Relaxed structures from a DFT study of interstitial H near the interface of amorphous Al2O3 on amorphous InGa3Zn2O8

They can include metastable forms and reference structures, such as a clean host or a free molecule. Learned potentials proposed many of the starting structures, and made any amorphous part.

A periodic cell (Al52Ga30HIn10O158Zn20, charge +1), relaxed in r2SCAN:
271
Lattice="11 0 0 0 11 0 0 0 25.3497" pbc="T T T"
Ga 8.364 3.872 0.211
O 7.85 9.382 0.229
O 0.342 9.911 0.312
In 2.51 3.846 0.445
Zn 7.305 0.269 0.562
Zn 3.648 0.642 0.688
O 5.592 7.179 0.753
Ga 5.525 5.191 0.939
Ga 9.604 9.128 0.906
O 8.977 5.481 1.042
Ga 3.461 7.308 1.008
O 5.815 3.176 1.214
O 3.675 5.43 1.166
In 0.008 6.18 1.213
O 1.543 7.698 1.213
O 3.052 2.256 1.701
O 8.925 2.907 1.712
Zn 10.868 2.874 1.748
O 0.391 1.011 1.776
O 3.344 10.08 1.772
Zn 1.496 9.623 1.932
O 6.306 0.397 2.215
O 9.049 10.505 2.17
O 9.901 7.798 2.288
O 0.773 4.472 2.363
Zn 8.309 6.512 2.536
Ga 6.091 2.133 2.662
O 6.004 5.466 2.772
O 3.937 7.771 2.827
O 7.238 8.042 2.95
Ga 10.373 0.314 3.145
Zn 8.52 3.882 3.276
Ga 5.653 7.256 3.262
In 7.351 10.027 3.42
Ga 2.902 1.97 3.48
Ga 3.915 9.861 3.498
O 0.425 9.756 3.643
O 4.703 2.545 3.911
Zn 4.733 4.592 3.898
O 0.918 6.733 3.959
Ga 10.628 8.038 3.978
O 7.3 2.517 4.053
Ga 1.289 4.837 4.099
O 2.878 0.309 4.172
O 8.614 5.489 4.204
O 10.079 1.741 4.301
Zn 2.734 7.205 4.34
O 5.511 9.804 4.393
O 1.841 2.953 4.579
O 3.123 5.295 4.73
O 8.583 10.687 4.994
O 3.142 8.891 5.113
Ga 8.394 1.544 5.235
O 5.576 7.2 5.197
Zn 1.678 10.236 5.177
Ga 5.613 2.585 5.611
O 5.848 4.417 5.598
O 9.816 7.882 5.605
Zn 0.029 2.684 5.703
O 0.545 4.623 5.824
In 7.449 5.798 5.924
Ga 4.911 8.9 6.008
O 6.814 1.368 6.342
Zn 4.623 6.018 6.415
O 9.098 2.745 6.636
In 2.48 3.859 6.575
Zn 10.653 6.207 6.566
O 0.473 10.209 6.636
O 4.131 2.505 6.748
H 9.075 3.765 6.713
In 9.055 9.526 6.688
O 4.657 10.512 6.999
O 6.966 9.113 7.127
O 9.039 5.335 7.186
O 1.048 2.387 7.435
O 1.235 6.987 7.431
Ga 6.432 10.868 7.494
O 6.216 6.121 7.669
O 4.191 8.068 7.749
Zn 1.43 0.478 7.779
O 3.595 5.152 7.777
Ga 0.785 8.681 7.759
O 8.616 0.148 8.134
O 10.041 8.779 8.435
Ga 4.41 1.905 8.453
In 7.948 2.238 8.542
Ga 3.847 9.826 8.602
Zn 2.789 6.737 8.734
O 6.073 1.18 8.82
O 1.99 9.536 8.805
O 3.125 0.703 8.866
Ga 5.356 4.843 8.915
In 6.08 7.841 8.894
O 7.032 4.027 9.079
Zn 8.652 5.181 9.108
Ga 0.315 2.72 9.15
O 9.605 3.222 9.512
O 0.175 0.83 9.615
O 4.411 3.31 9.637
O 5.447 9.715 9.653
O 1.545 3.942 9.793
Ga 9.498 10.937 9.815
O 7.773 7.232 9.927
Ga 9.483 7.888 9.942
O 4.795 6.308 9.975
O 10.072 6.178 10.16
Zn 1.865 0.048 10.342
Zn 6.237 0.251 10.632
O 8.168 1.032 10.596
O 2.009 6.936 10.593
Ga 3.009 3.345 10.814
O 9.757 9.463 10.973
In 0.665 5.375 11.166
O 2.941 9.799 11.28
O 2.378 1.729 11.461
In 9.139 2.618 11.683
Zn 7.79 6.291 11.734
Ga 4.407 6.348 11.786
Ga 2.156 8.287 11.874
O 3.494 4.661 12.038
O 5.253 1.04 12.091
O 10.979 3.529 12.07
O 8.189 4.472 12.14
O 6.052 6.932 12.386
Zn 3.624 0.145 12.514
O 10.258 1.038 12.789
Ga 1.03 1.54 12.772
O 8.486 7.845 12.922
Ga 9.835 9.122 12.85
O 3.461 7.478 12.955
O 0.602 8.342 12.977
O 0.622 5.665 13.267
Ga 6.162 1.879 13.416
O 1.93 0.045 13.482
Ga 6.736 8.252 13.535
O 8.011 2.119 13.616
O 5.971 3.693 13.663
Zn 4.081 4.117 13.765
Al 7.818 4.1 13.832
O 6.58 10.051 13.764
Al 0.156 4.075 13.854
O 1.381 2.787 14.017
Al 0.7 7.077 14.262
O 9.706 10.028 14.441
Ga 9.436 0.947 14.574
O 9.526 4.027 14.586
O 7.496 5.623 14.782
Al 3.742 7.517 14.8
O 4.202 5.717 14.992
O 5.523 1.372 15.127
O 5.771 7.627 15.078
O 3.391 9.32 15.074
Al 2.019 10.484 15.126
O 2.094 6.832 15.256
O 10.34 7.296 15.324
Al 6.489 10.854 15.307
O 3.311 3.442 15.515
Al 5.875 5.803 15.615
Al 8.782 6.505 15.723
Al 1.514 2.521 15.799
O 0.842 4.313 15.822
Al 2.542 5.155 15.844
O 8.08 0.383 15.91
O 10.565 1.917 15.861
O 2.333 0.96 16.033
Al 9.971 9.008 15.952
O 0.705 9.668 16.034
O 8.284 8.229 16.081
Al 4.819 2.713 16.171
Al 9.848 3.576 16.37
O 5.85 4.143 16.475
O 5.768 9.817 16.51
Al 6.616 8.227 16.735
Al 4.101 9.374 16.718
O 9.041 5.199 16.926
O 8.152 2.887 16.953
O 4.101 7.66 17.002
O 6.729 6.388 17.173
Al 7.37 4.439 17.36
Al 8.046 1.225 17.475
O 2.646 5.318 17.591
O 4.391 1.966 17.67
O 2.964 10.212 17.65
O 1.632 2.591 17.753
Al 1.209 9.641 17.765
Al 2.769 1.042 17.908
Al 2.943 6.988 18.146
O 10.273 9.138 18.104
O 10.412 3.492 18.184
O 1.486 7.977 18.237
O 6.621 0.635 18.335
Al 1.289 4.353 18.353
O 9.452 0.838 18.482
Al 0.016 1.825 18.527
O 6.931 8.558 18.46
O 0.992 0.235 18.576
O 0.219 5.749 18.598
Al 9.557 5.078 18.946
Al 7.34 6.857 18.927
Al 10.843 7.458 18.957
O 7.599 4.799 19.083
O 9.087 6.886 19.078
Al 5.225 1.579 19.218
Al 9.551 10.269 19.346
Al 6.473 10.085 19.378
O 3.486 0.958 19.675
O 4.825 9.371 19.666
O 3.56 6.807 19.773
O 6.056 2.932 20.14
O 1.993 4.255 20.069
O 6.066 6.466 20.107
O 0.572 1.921 20.242
O 8.055 10.085 20.228
Al 1.087 0.173 20.473
Al 6.249 4.721 20.526
O 5.811 0.482 20.635
Al 5.005 7.85 20.646
O 2.202 9.759 20.598
O 9.881 4.722 20.675
O 0.272 7.522 20.684
Al 3.877 10.494 20.675
Al 3.041 5.509 20.826
O 10.538 10.35 20.776
Al 1.408 3.044 21.246
O 4.471 4.624 21.411
Al 6.672 1.836 21.483
Al 0.132 5.849 21.535
Al 1.823 8.165 21.532
O 6.336 8.605 21.654
O 1.888 6.26 21.926
O 3.684 8.194 21.893
Al 7.716 9.577 21.895
O 8.354 2.35 21.968
O 7.289 4.885 22.037
Al 8.976 4.212 22.141
O 1.109 0.427 22.277
O 2.786 2.465 22.259
O 0.503 3.977 22.4
O 4.013 10.94 22.494
Al 10.732 10.192 22.594
Al 4.228 3.405 22.675
O 9.204 9.061 22.725
O 9.881 6.032 22.791
O 7.223 0.104 22.87
O 5.716 2.456 22.856
Al 2.582 0.841 23.046
O 0.93 8.852 23.044
Al 6.667 5.771 23.446
Al 8.571 1.386 23.47
O 5.091 6.392 23.478
Al 4.293 7.91 23.492
Al 5.487 10.787 23.496
Al 9.335 7.479 23.558
O 10.061 0.483 23.9
O 9.341 3.737 23.939
Al 0.103 3.973 24.077
O 7.666 7.113 24.065
O 5.454 9.145 24.17
O 4.116 3.458 24.448
O 2.201 0.595 24.715
O 2.973 8.019 24.657
Al 5.786 2.606 24.765
O 6.692 4.568 24.82
Al 1.156 8.406 24.784
O 5.278 0.821 24.935
O 7.617 1.953 24.873
O 1.004 5.165 24.998
O 10.363 7.739 24.989
O 0.566 2.618 25.131
Al 6.643 8.184 25.079
Al 0.485 0.766 25.259

A periodic cell (Al52Ga30HIn10O158Zn20, charge -1), relaxed in r2SCAN:
271
Lattice="11 0 0 0 11 0 0 0 25.3497" pbc="T T T"
Ga 8.365 3.929 0.225
O 7.879 9.387 0.213
O 0.288 9.917 0.281
In 2.503 3.913 0.429
Zn 7.592 0.346 0.715
Zn 3.604 0.673 0.678
O 5.615 7.197 0.727
Ga 9.592 9.098 0.924
Ga 5.532 5.234 0.956
Ga 3.432 7.357 1.005
O 3.677 5.482 1.132
O 8.954 5.487 1.136
O 5.788 3.188 1.203
In 10.985 6.21 1.223
O 1.513 7.745 1.174
O 8.966 2.834 1.598
O 2.994 2.292 1.653
Zn 10.909 2.873 1.694
O 3.294 10.102 1.724
O 0.354 0.996 1.766
Zn 1.441 9.718 1.916
O 8.997 10.562 2.131
O 6.282 0.349 2.153
O 0.802 4.475 2.259
O 9.873 7.81 2.316
Ga 6.026 2.084 2.618
O 5.997 5.503 2.786
Zn 8.309 6.404 2.767
O 3.923 7.822 2.777
O 7.257 8.002 3.066
Ga 10.296 0.372 3.18
Zn 8.669 3.636 3.291
Ga 5.62 7.287 3.303
Ga 2.82 2.009 3.434
Ga 3.84 9.86 3.459
In 7.299 10.018 3.457
O 0.402 9.85 3.627
O 0.99 6.764 3.791
O 7.267 2.411 3.947
O 4.641 2.522 3.861
Zn 4.793 4.566 3.925
Ga 1.271 4.859 4.005
Ga 10.73 8.089 3.95
O 2.84 0.346 4.112
O 9.974 1.872 4.257
O 8.671 5.218 4.287
Zn 2.805 7.171 4.379
O 5.435 9.787 4.362
O 1.739 2.977 4.509
O 3.106 5.229 4.643
O 8.674 10.672 4.926
O 5.185 7.221 5.135
O 3.004 8.948 5.056
Ga 8.29 1.505 5.249
Zn 1.645 10.374 5.22
Ga 5.466 2.403 5.584
O 5.859 4.228 5.621
O 10.002 7.98 5.594
O 0.468 4.75 5.691
Zn 10.69 2.955 5.767
Ga 4.735 8.886 5.973
O 6.652 1.129 6.158
In 7.743 4.993 6.193
In 2.437 3.883 6.435
Zn 4.732 5.914 6.418
O 8.756 2.866 6.514
Zn 10.711 6.316 6.62
O 3.994 2.422 6.705
In 9.04 9.477 6.677
O 0.551 10.354 6.746
O 4.588 10.478 6.989
O 6.989 9.073 7.1
O 1.337 7.138 7.33
O 0.916 2.579 7.368
O 9.049 5.873 7.455
Ga 6.379 10.789 7.516
O 6.242 5.959 7.642
O 3.554 5.117 7.715
O 4.232 8.035 7.732
Ga 0.845 8.8 7.785
Zn 1.175 0.761 7.955
O 8.592 0.131 8.088
H 0.202 5.099 8.184
Ga 4.329 1.852 8.417
In 8.011 2.228 8.513
O 10.077 8.821 8.471
Ga 3.831 9.791 8.607
O 6.057 1.219 8.728
Zn 2.792 6.755 8.682
Ga 0.267 3.67 8.768
In 6.138 7.777 8.764
O 3.036 0.656 8.852
Ga 5.366 4.791 8.927
O 2.084 9.298 9.002
O 7.067 3.995 9.106
Zn 8.647 5.2 9.228
O 9.637 3.231 9.514
O 5.527 9.737 9.532
O 4.412 3.26 9.604
O 0.177 0.604 9.677
Ga 9.513 10.865 9.776
O 1.646 4.047 9.947
O 7.755 7.226 9.94
Ga 9.473 7.869 9.924
O 4.827 6.282 9.951
Zn 1.829 10.912 10.359
O 8.189 1.022 10.549
O 10.017 6.214 10.456
Zn 6.264 0.28 10.556
O 2.114 6.92 10.657
Ga 3.057 3.314 10.84
O 9.651 9.41 11.017
In 0.741 5.428 11.265
O 3.03 9.809 11.353
O 2.459 1.708 11.514
In 9.222 2.598 11.606
Ga 4.426 6.34 11.754
Zn 7.862 6.266 11.753
Ga 2.222 8.298 11.9
O 5.323 1.032 12.074
O 0.001 3.55 12.117
O 8.201 4.415 12.147
O 3.588 4.633 12.056
O 6.083 6.887 12.393
Zn 3.642 0.224 12.507
Ga 1.054 1.556 12.75
O 10.287 1.044 12.798
Ga 9.838 9.065 12.853
O 3.505 7.453 12.988
O 8.516 7.764 13.027
O 0.638 8.325 13
Ga 6.215 1.848 13.413
O 0.704 5.644 13.363
O 1.941 0.057 13.498
Ga 6.748 8.21 13.532
O 8.054 2.093 13.643
O 6.008 3.652 13.721
Zn 4.125 4.103 13.778
Al 7.853 4.055 13.836
O 6.607 10.007 13.777
Al 0.168 4.054 13.865
O 1.38 2.77 14.053
Al 0.748 7.086 14.306
O 9.719 10.006 14.434
Ga 9.462 0.933 14.558
O 9.555 4.03 14.619
O 7.515 5.58 14.804
Al 3.777 7.499 14.811
O 4.22 5.693 15.023
O 5.547 1.337 15.127
O 5.785 7.596 15.091
O 3.402 9.301 15.096
Al 2.032 10.473 15.121
O 2.133 6.832 15.313
Al 6.516 10.822 15.308
O 10.373 7.285 15.357
O 3.334 3.417 15.524
Al 5.897 5.769 15.624
Al 8.809 6.482 15.709
Al 1.527 2.498 15.819
O 8.104 0.351 15.92
O 10.576 1.897 15.891
O 0.873 4.288 15.908
Al 2.573 5.133 15.862
Al 9.975 8.998 15.948
O 0.714 9.659 16.037
O 2.347 0.937 16.052
O 8.297 8.199 16.094
Al 4.844 2.682 16.163
Al 9.867 3.561 16.388
O 5.86 4.116 16.5
O 5.785 9.797 16.516
Al 6.622 8.199 16.737
Al 4.115 9.364 16.732
O 9.054 5.189 16.943
O 8.168 2.872 16.962
O 4.14 7.655 17.037
O 6.734 6.364 17.186
Al 7.384 4.425 17.366
Al 8.06 1.207 17.471
O 2.678 5.304 17.612
O 4.405 1.939 17.664
O 2.976 10.194 17.669
O 1.648 2.565 17.772
Al 1.22 9.629 17.764
Al 2.781 1.024 17.914
Al 2.956 6.98 18.146
O 10.279 9.126 18.108
O 10.423 3.478 18.198
O 1.494 7.963 18.23
O 6.634 0.62 18.332
Al 1.287 4.343 18.321
O 9.459 0.825 18.488
Al 0.026 1.809 18.524
O 6.941 8.542 18.464
O 0.995 0.217 18.578
O 0.222 5.742 18.585
Al 9.563 5.071 18.945
Al 7.345 6.84 18.93
Al 10.848 7.448 18.949
O 7.608 4.785 19.09
O 9.091 6.877 19.087
Al 5.234 1.563 19.213
Al 9.554 10.256 19.345
Al 6.477 10.068 19.375
O 3.491 0.948 19.677
O 4.827 9.361 19.661
O 3.551 6.809 19.781
O 6.059 2.919 20.13
O 1.975 4.252 20.062
O 6.055 6.448 20.09
O 0.57 1.906 20.242
O 8.058 10.083 20.227
Al 1.089 0.161 20.471
Al 6.241 4.708 20.523
O 5.811 0.471 20.625
Al 5.003 7.837 20.642
O 2.203 9.75 20.591
O 9.879 4.713 20.671
O 0.283 7.511 20.673
Al 3.88 10.481 20.679
Al 3.031 5.499 20.816
O 10.54 10.337 20.772
Al 1.398 3.04 21.241
O 4.46 4.609 21.384
Al 6.662 1.826 21.485
Al 0.133 5.842 21.53
Al 1.827 8.159 21.532
O 6.35 8.579 21.624
O 1.891 6.254 21.926
O 3.688 8.206 21.889
Al 7.702 9.577 21.892
O 8.344 2.353 21.969
O 7.278 4.89 22.032
Al 8.964 4.222 22.141
O 1.108 0.418 22.269
O 2.778 2.461 22.253
O 0.495 3.981 22.391
O 4.01 10.937 22.486
Al 10.724 10.193 22.59
Al 4.218 3.409 22.667
O 9.194 9.069 22.716
O 7.197 0.11 22.847
O 5.712 2.474 22.843
O 9.867 6.05 22.761
Al 2.578 0.836 23.047
O 0.916 8.846 23.033
Al 6.659 5.778 23.446
O 5.082 6.392 23.428
Al 8.533 1.369 23.461
Al 9.328 7.487 23.549
Al 4.302 7.918 23.489
Al 5.47 10.812 23.531
O 10.036 0.489 23.872
O 9.322 3.782 23.938
O 7.66 7.122 24.047
Al 0.089 3.979 24.069
O 5.47 9.152 24.151
O 4.104 3.503 24.426
O 2.971 8.038 24.635
O 2.157 0.567 24.699
Al 5.76 2.607 24.771
O 6.694 4.589 24.827
Al 1.143 8.415 24.78
O 5.166 0.88 24.892
O 7.586 1.924 24.86
O 0.972 5.19 24.97
O 10.35 7.725 24.979
O 0.555 2.61 25.086
Al 6.663 8.208 25.081
Al 0.452 0.767 25.243

A periodic cell (Al52Ga30HIn10O158Zn20, charge -1), relaxed in r2SCAN:
271
Lattice="11 0 0 0 11 0 0 0 25.3497" pbc="T T T"
Ga 8.343 3.939 0.229
O 7.845 9.39 0.195
O 0.266 9.918 0.257
In 2.451 3.899 0.469
Zn 7.519 0.331 0.721
Zn 3.581 0.707 0.707
O 5.567 7.186 0.695
Ga 9.562 9.106 0.91
Ga 5.474 5.227 0.962
Ga 3.411 7.357 0.996
O 3.626 5.487 1.117
O 8.943 5.506 1.123
O 5.751 3.201 1.213
O 1.491 7.747 1.165
In 10.99 6.2 1.264
O 8.928 2.888 1.647
O 0.311 0.992 1.737
O 2.973 2.298 1.725
Zn 10.862 2.868 1.716
O 3.268 10.115 1.726
Zn 1.42 9.699 1.884
O 8.94 10.558 2.12
O 6.232 0.379 2.193
O 0.859 4.424 2.246
O 9.834 7.818 2.313
Ga 6.009 2.125 2.642
Zn 8.25 6.504 2.675
O 5.883 5.517 2.795
O 3.882 7.836 2.78
O 7.16 8.062 2.998
Ga 10.262 0.352 3.139
Zn 8.603 3.781 3.292
Ga 5.569 7.292 3.329
Ga 2.81 2.042 3.517
Ga 3.808 9.865 3.455
In 7.237 10.044 3.49
O 0.351 9.814 3.569
O 0.958 6.736 3.738
O 7.271 2.459 3.95
O 4.636 2.564 3.91
Zn 4.723 4.607 3.988
Ga 1.203 4.798 4.042
Ga 10.689 8.047 3.961
O 2.818 0.352 4.133
O 8.418 5.373 4.226
O 10.019 1.803 4.264
Zn 2.757 7.139 4.355
O 5.37 9.791 4.416
O 1.761 2.975 4.673
O 3.029 5.227 4.731
O 8.63 10.663 4.933
O 2.908 8.927 5.05
Zn 1.54 10.359 5.107
Ga 8.334 1.529 5.198
O 5.113 7.247 5.159
O 10.885 4.69 5.291
Ga 5.522 2.484 5.595
O 10.039 7.953 5.639
O 5.937 4.284 5.651
Zn 10.789 2.85 5.833
Ga 4.569 8.871 5.991
O 6.659 1.141 6.099
In 7.907 5.03 6.217
Zn 4.948 5.9 6.447
O 8.748 2.859 6.495
In 2.517 3.88 6.623
Zn 10.864 6.167 6.553
O 0.472 10.245 6.642
In 9.156 9.56 6.691
O 4.082 2.444 6.782
O 4.532 10.458 7.018
O 7.113 9.181 7.225
O 1.427 7.064 7.344
O 0.886 2.248 7.42
H 1.238 4.748 7.407
Ga 6.319 10.817 7.364
O 9.291 5.724 7.536
O 6.463 6.07 7.669
Ga 0.848 8.705 7.699
Zn 1.527 0.467 7.775
O 3.888 5.104 7.831
O 4.232 8.062 7.816
O 8.897 0.237 8.111
In 8.069 2.208 8.449
Ga 4.481 1.927 8.5
O 10.146 8.796 8.473
Zn 2.925 6.671 8.639
O 6.165 1.155 8.7
Ga 3.873 9.802 8.711
In 6.225 7.85 8.8
O 2.003 9.618 8.78
Ga 5.504 4.851 8.95
O 3.195 0.745 8.966
O 7.158 3.985 9.098
Ga 0.391 2.693 9.157
Zn 8.822 5.084 9.258
O 9.675 3.191 9.531
O 4.569 3.279 9.732
O 5.492 9.699 9.671
O 0.244 0.878 9.829
O 1.647 3.874 9.847
Ga 9.608 10.922 9.819
Ga 9.544 7.886 9.927
O 4.959 6.321 10.008
O 7.803 7.398 10.056
Zn 1.905 0.065 10.386
O 10.055 6.202 10.431
Zn 6.328 0.228 10.568
O 8.217 0.971 10.602
O 2.087 6.931 10.55
Ga 3.128 3.321 10.847
O 9.856 9.457 11.005
In 0.787 5.367 11.142
O 2.985 9.783 11.276
O 2.5 1.746 11.588
In 9.159 2.568 11.652
Zn 7.912 6.301 11.737
Ga 4.523 6.348 11.786
Ga 2.216 8.256 11.86
O 0.003 3.509 12.008
O 3.545 4.687 12.049
O 5.338 0.993 12.069
O 8.238 4.439 12.156
Zn 3.68 0.145 12.498
O 6.149 6.851 12.48
Ga 1.088 1.549 12.816
O 10.306 1.073 12.854
O 3.533 7.469 12.949
Ga 9.897 9.1 12.854
O 8.566 7.813 13.009
O 0.675 8.318 12.998
O 0.662 5.633 13.277
Ga 6.198 1.851 13.404
O 1.978 0.043 13.5
O 8.042 2.108 13.642
Ga 6.804 8.222 13.562
O 5.998 3.663 13.668
Al 0.092 4.048 13.715
Zn 4.119 4.128 13.768
Al 7.84 4.073 13.836
O 6.62 10.018 13.786
O 1.317 2.835 14.083
Al 0.737 7.047 14.269
O 9.746 10.012 14.45
Ga 9.469 0.932 14.598
O 9.571 4.03 14.608
O 7.526 5.587 14.806
Al 3.781 7.5 14.794
O 4.24 5.705 15.012
O 5.543 1.35 15.121
O 5.802 7.612 15.102
O 3.415 9.297 15.087
Al 2.048 10.469 15.138
O 2.134 6.797 15.258
O 10.382 7.271 15.344
Al 6.514 10.836 15.315
O 3.332 3.429 15.507
Al 5.908 5.788 15.628
Al 8.817 6.482 15.723
Al 1.497 2.512 15.85
O 8.103 0.363 15.924
O 10.577 1.9 15.911
Al 2.592 5.134 15.882
O 2.34 0.956 16.036
Al 9.998 8.987 15.958
O 0.731 9.651 16.043
O 0.897 4.287 16.098
O 8.311 8.201 16.091
Al 4.836 2.691 16.165
Al 9.884 3.57 16.399
O 5.866 4.121 16.481
O 5.791 9.805 16.52
Al 6.637 8.21 16.745
Al 4.124 9.361 16.732
O 9.055 5.183 16.939
O 8.167 2.872 16.954
O 4.133 7.655 17.03
O 6.743 6.37 17.186
Al 7.385 4.42 17.367
Al 8.058 1.212 17.484
O 2.722 5.318 17.625
O 2.973 10.203 17.643
O 4.402 1.946 17.663
O 1.645 2.538 17.802
Al 1.223 9.627 17.775
Al 2.777 1.027 17.921
O 10.276 9.119 18.098
O 10.402 3.466 18.218
Al 1.268 4.353 18.239
Al 2.967 6.99 18.163
O 1.498 7.962 18.234
O 6.628 0.62 18.336
O 9.456 0.818 18.492
Al 0.022 1.807 18.549
O 6.943 8.544 18.469
O 0.988 0.207 18.592
O 0.207 5.746 18.561
Al 7.339 6.837 18.939
Al 10.845 7.441 18.948
Al 9.561 5.065 18.954
O 7.599 4.782 19.089
O 9.085 6.874 19.089
Al 5.228 1.56 19.218
Al 9.549 10.247 19.347
Al 6.47 10.066 19.391
O 3.493 0.938 19.672
O 4.815 9.358 19.654
O 3.548 6.819 19.798
O 1.944 4.265 20.038
O 6.049 2.915 20.136
O 6.045 6.446 20.092
O 8.054 10.089 20.233
O 0.554 1.894 20.266
Al 1.076 0.153 20.487
Al 6.221 4.704 20.529
O 5.804 0.467 20.631
Al 4.993 7.837 20.649
O 2.193 9.747 20.586
O 9.868 4.713 20.678
O 0.278 7.501 20.669
Al 3.871 10.474 20.687
Al 3.011 5.491 20.804
O 10.531 10.322 20.777
Al 1.381 3.06 21.228
O 4.439 4.598 21.38
Al 6.643 1.825 21.5
Al 0.127 5.837 21.54
Al 1.817 8.156 21.532
O 6.343 8.591 21.611
O 1.888 6.255 21.928
O 3.677 8.232 21.889
Al 7.69 9.589 21.9
O 8.323 2.359 21.979
O 7.258 4.89 22.035
Al 8.945 4.228 22.145
O 2.753 2.466 22.245
O 1.098 0.395 22.285
O 0.487 3.996 22.396
O 3.996 10.953 22.491
Al 10.706 10.185 22.598
Al 4.189 3.413 22.68
O 9.175 9.069 22.726
O 9.849 6.05 22.763
O 7.176 0.121 22.857
O 5.685 2.478 22.855
O 0.891 8.828 23.027
Al 2.561 0.848 23.053
Al 6.633 5.774 23.449
O 5.059 6.393 23.394
Al 8.516 1.384 23.477
Al 4.277 7.917 23.489
Al 5.448 10.818 23.542
Al 9.305 7.483 23.556
O 10.018 0.499 23.87
O 9.301 3.781 23.942
O 7.634 7.118 24.047
Al 0.069 3.997 24.074
O 5.445 9.153 24.144
O 4.065 3.49 24.443
O 2.945 8.039 24.629
O 2.149 0.598 24.711
Al 5.735 2.614 24.782
O 6.663 4.588 24.831
Al 1.111 8.398 24.771
O 5.159 0.877 24.918
O 7.569 1.933 24.882
O 0.941 5.209 24.979
O 10.321 7.724 24.987
O 0.533 2.626 25.09
Al 6.632 8.205 25.075
Al 0.431 0.776 25.231
